Relaxed structures from a DFT study of the recoil ejection of F from the surface of Si(111), with one H on each top Si atom, then modified (H replaced by F: 2.6 per nm²)

They can include metastable forms, forms that only their symmetry keeps from distorting, and reference structures, such as a clean host or a free molecule. Many lattices were held, and may come from another functional. Learned potentials proposed many of the starting structures, and made any amorphous part.

A slab (3 F, 15 H and 54 Si atoms), relaxed in r2SCAN with the first 27 atoms held:
72
Lattice="11.531 0 0 -5.7655 9.9861 0 0 0 24.1" pbc="T T F"
H 1.922 1.11 2
H 5.765 1.11 2
H 9.609 1.11 2
H 0 4.438 2
H 3.844 4.438 2
H 7.687 4.438 2
H -1.922 7.767 2
H 1.922 7.767 2
H 5.766 7.767 2
Si 1.922 1.11 3.496
Si 5.765 1.11 3.496
Si 9.609 1.11 3.496
Si 0 4.438 3.496
Si 3.844 4.438 3.496
Si 7.687 4.438 3.496
Si -1.922 7.767 3.496
Si 1.922 7.767 3.496
Si 5.766 7.767 3.496
Si 0 0 4.28
Si 3.844 0 4.28
Si 7.687 0 4.28
Si -1.922 3.329 4.28
Si 1.922 3.329 4.28
Si 5.766 3.329 4.28
Si -3.844 6.657 4.28
Si 0 6.657 4.28
Si 3.844 6.657 4.28
Si -0.001 0.001 6.629
Si 3.843 0.001 6.629
Si 7.686 0.002 6.629
Si -1.922 3.33 6.629
Si 1.921 3.331 6.629
Si 5.764 3.33 6.629
Si -3.844 6.659 6.629
Si -0.001 6.658 6.629
Si 3.843 6.659 6.629
Si 0.001 2.22 7.414
Si 3.842 2.22 7.415
Si 7.687 2.222 7.415
Si -1.924 5.548 7.414
Si 5.766 5.548 7.414
Si 1.921 5.551 7.414
Si -3.844 8.879 7.415
Si 0.001 8.877 7.414
Si 3.842 8.877 7.414
Si -0.009 2.226 9.767
Si 3.85 2.225 9.768
Si 7.686 2.212 9.768
Si 1.921 5.541 9.767
Si -1.915 5.554 9.767
Si 5.757 5.554 9.768
Si -3.845 8.87 9.767
Si -0.009 8.883 9.767
Si 3.85 8.883 9.767
Si 1.921 1.111 10.502
Si 5.765 1.111 10.539
Si 9.608 1.111 10.539
Si -0.001 4.44 10.539
Si 3.842 4.44 10.539
Si 7.687 4.44 10.502
Si -1.923 7.769 10.539
Si 1.921 7.769 10.501
Si 5.765 7.769 10.539
H 5.765 1.111 12.03
H 9.609 1.111 12.03
H -0.001 4.44 12.03
H 3.843 4.44 12.03
H -1.922 7.769 12.03
H 5.764 7.769 12.03
F 1.921 1.111 12.126
F 7.686 4.44 12.126
F 1.921 7.769 12.126
